Relaxed structures: Pm-3m BaZrO3(100) on Ima2 Sr2In2O5(100)

2 cells of BaZrO3(100) on 1 of Sr2In2O5(100), with [01-1] along [001]; the film is strained by +2.1% and −1.9% in the plane and +0.2% along its normal. The learned potential PET-MAD placed the film on the substrate, for up to three pairs of terminations. DFT then relaxed up to 6 Å on each side of the interface, with the rest of the substrate held and the rest of the film rigid, and the same atoms of each slab alone.

The strained slab of Pm-3m BaZrO3(100) alone (10 Ba, 30 O and 10 Zr atoms), relaxed in r2SCAN+rVV10:
50
Lattice="5.8194 0 0 0 6.0588 0 0 0 32" pbc="T T F"
O 1.306 0.503 6.606
O 4.214 0.503 6.61
Zr 2.757 2.021 6.635
O 1.304 3.532 6.61
O 4.216 3.533 6.606
Zr 5.667 5.05 6.635
Ba 5.668 2.024 8.54
Ba 2.759 5.053 8.54
O 2.76 2.018 8.616
O 5.67 5.048 8.616
O 1.303 0.504 10.726
O 4.21 0.503 10.728
Zr 2.756 2.02 10.736
O 1.301 3.532 10.728
O 4.213 3.533 10.726
Zr 5.666 5.05 10.736
O 2.758 2.021 12.81
Ba 5.668 2.021 12.81
Ba 2.758 5.051 12.81
O 5.668 5.051 12.81
O 1.303 0.507 14.912
O 4.213 0.507 14.912
Zr 2.758 2.021 14.912
O 1.303 3.536 14.912
O 4.213 3.536 14.912
Zr 5.668 5.051 14.912
O 2.758 2.021 17.013
Ba 5.668 2.021 17.013
Ba 2.758 5.051 17.013
O 5.668 5.051 17.013
O 1.303 0.507 19.114
O 4.213 0.507 19.114
Zr 2.758 2.021 19.114
O 1.303 3.536 19.114
O 4.213 3.536 19.114
Zr 5.668 5.051 19.114
O 2.758 2.019 21.202
Ba 5.67 2.023 21.178
O 5.668 5.048 21.202
Ba 2.761 5.053 21.178
O 1.302 0.505 23.327
O 4.209 0.502 23.326
O 1.299 3.531 23.326
O 4.212 3.535 23.327
Zr 2.759 2.022 23.353
Zr 5.669 5.052 23.353
Ba 5.674 2.03 25.242
Ba 2.765 5.059 25.242
O 2.752 2.012 25.393
O 5.662 5.041 25.393

The interface (10 Ba, 12 In, 60 O, 12 Sr and 10 Zr atoms), relaxed in r2SCAN+rVV10:
104
Lattice="5.8194 0 0 0 6.0588 0 0 0 57.6" pbc="T T F"
O 2.901 3.75 6.533
In 2.843 5.621 6.868
O 2.644 0.558 8.552
O 5.486 2.569 8.744
Sr 3.045 2.961 8.927
Sr 0.003 0.275 9.224
O 1.442 4.578 10.554
O 4.338 4.659 10.566
In 5.775 3.071 10.755
In 2.863 0.038 10.899
O 1.397 1.531 11.104
O 4.327 1.492 11.185
Sr 2.935 3.174 12.52
Sr 0.026 5.915 12.52
O 5.522 3.508 13.014
O 2.612 5.58 13.014
In 3.099 0.377 14.785
O 5.189 0.711 14.785
O 2.279 2.318 14.785
In 0.189 2.652 14.785
O 5.522 3.508 16.557
O 2.612 5.58 16.557
Sr 2.935 3.174 17.051
Sr 0.026 5.915 17.051
O 4.338 1.479 18.482
O 1.429 1.55 18.482
In 2.86 0 18.749
In 5.77 3.029 18.749
O 1.429 4.509 19.016
O 4.338 4.579 19.016
Sr 0.026 0.144 20.447
Sr 2.935 2.885 20.447
O 2.612 0.479 20.941
O 5.522 2.551 20.941
In 0.189 3.407 22.712
O 2.279 3.741 22.712
O 5.189 5.347 22.712
In 3.099 5.682 22.712
O 2.612 0.479 24.483
O 5.522 2.551 24.483
Sr 0.046 0.144 24.933
Sr 2.961 2.833 24.953
O 4.149 4.436 26.456
O 4.526 1.291 26.591
In 2.881 0.084 26.715
In 5.677 3.038 26.767
O 1.194 4.772 26.81
O 1.555 1.765 26.971
Sr 0.017 0.227 28.406
Sr 2.735 3.557 28.433
O 3.272 5.898 29.005
O 5.044 2.512 29.069
In 3.67 1.438 30.278
O 2.249 2.814 30.601
O 3.994 1.111 32.27
Ba 3.649 4.466 32.29
O 0.657 4.915 32.347
Ba 0.845 1.571 32.398
O 2.284 3.023 34.192
O 5.16 3.048 34.268
Zr 0.79 4.599 34.305
O 2.308 0.012 34.423
Zr 3.756 1.485 34.409
O 5.206 0.048 34.663
Ba 0.832 1.562 36.494
O 3.687 1.645 36.465
O 0.866 4.458 36.483
Ba 3.722 4.536 36.475
O 2.278 0.019 38.563
O 5.188 0.019 38.563
Zr 3.733 1.533 38.563
O 2.278 3.048 38.563
O 5.188 3.048 38.563
Zr 0.824 4.563 38.563
Ba 0.824 1.533 40.664
O 3.733 1.533 40.664
O 0.824 4.563 40.664
Ba 3.733 4.563 40.664
O 2.278 0.019 42.765
O 5.188 0.019 42.765
Zr 3.733 1.533 42.765
O 2.278 3.048 42.765
O 5.188 3.048 42.765
Zr 0.824 4.563 42.765
Ba 0.824 1.533 44.867
O 3.733 1.533 44.867
O 0.824 4.563 44.867
Ba 3.733 4.563 44.867
O 2.28 0.016 46.95
O 5.188 0.017 46.948
Zr 3.73 1.532 46.941
O 2.278 3.046 46.948
O 5.19 3.045 46.95
Zr 0.82 4.561 46.941
Ba 0.823 1.534 49.137
O 3.736 1.53 49.061
O 0.827 4.56 49.061
Ba 3.733 4.564 49.137
Zr 3.733 1.533 51.043
Zr 0.823 4.563 51.043
O 2.283 0.015 51.07
O 5.189 0.015 51.067
O 2.279 3.044 51.067
O 5.192 3.044 51.07

The strained slab of Pm-3m BaZrO3(100) alone (10 Ba, 30 O and 10 Zr atoms), relaxed in r2SCAN+rVV10:
50
Lattice="5.8194 0 0 0 6.0588 0 0 0 32" pbc="T T F"
O 3.72 1.354 6.614
O 0.807 4.755 6.614
Ba 0.836 1.451 6.736
Ba 3.747 4.66 6.737
Zr 3.735 1.543 8.649
O 5.316 2.927 8.608
O 2.406 3.182 8.606
Zr 0.825 4.568 8.649
O 2.15 0.15 8.745
O 5.059 5.958 8.747
Ba 0.816 1.539 10.825
O 3.731 1.583 10.79
O 0.823 4.526 10.79
Ba 3.725 4.569 10.824
O 2.273 0.025 12.883
O 5.182 0.025 12.883
Zr 3.728 1.539 12.883
O 2.273 3.054 12.883
O 5.182 3.054 12.883
Zr 0.818 4.569 12.883
Ba 0.818 1.539 14.985
O 3.728 1.539 14.985
O 0.818 4.569 14.985
Ba 3.728 4.569 14.985
O 2.273 0.025 17.086
O 5.182 0.025 17.086
Zr 3.728 1.539 17.086
O 2.273 3.054 17.086
O 5.182 3.054 17.086
Zr 0.818 4.569 17.086
Ba 0.818 1.539 19.187
O 3.728 1.539 19.187
O 0.818 4.569 19.187
Ba 3.728 4.569 19.187
O 2.275 0.021 21.27
O 5.182 0.022 21.268
Zr 3.724 1.538 21.261
O 2.272 3.052 21.268
O 5.184 3.051 21.27
Zr 0.815 4.567 21.261
O 3.731 1.536 23.382
O 0.821 4.566 23.382
Ba 0.818 1.54 23.458
Ba 3.727 4.569 23.458
O 2.277 0.021 25.391
O 5.183 0.021 25.387
Zr 3.727 1.539 25.363
O 2.273 3.05 25.387
O 5.187 3.05 25.391
Zr 0.818 4.569 25.363
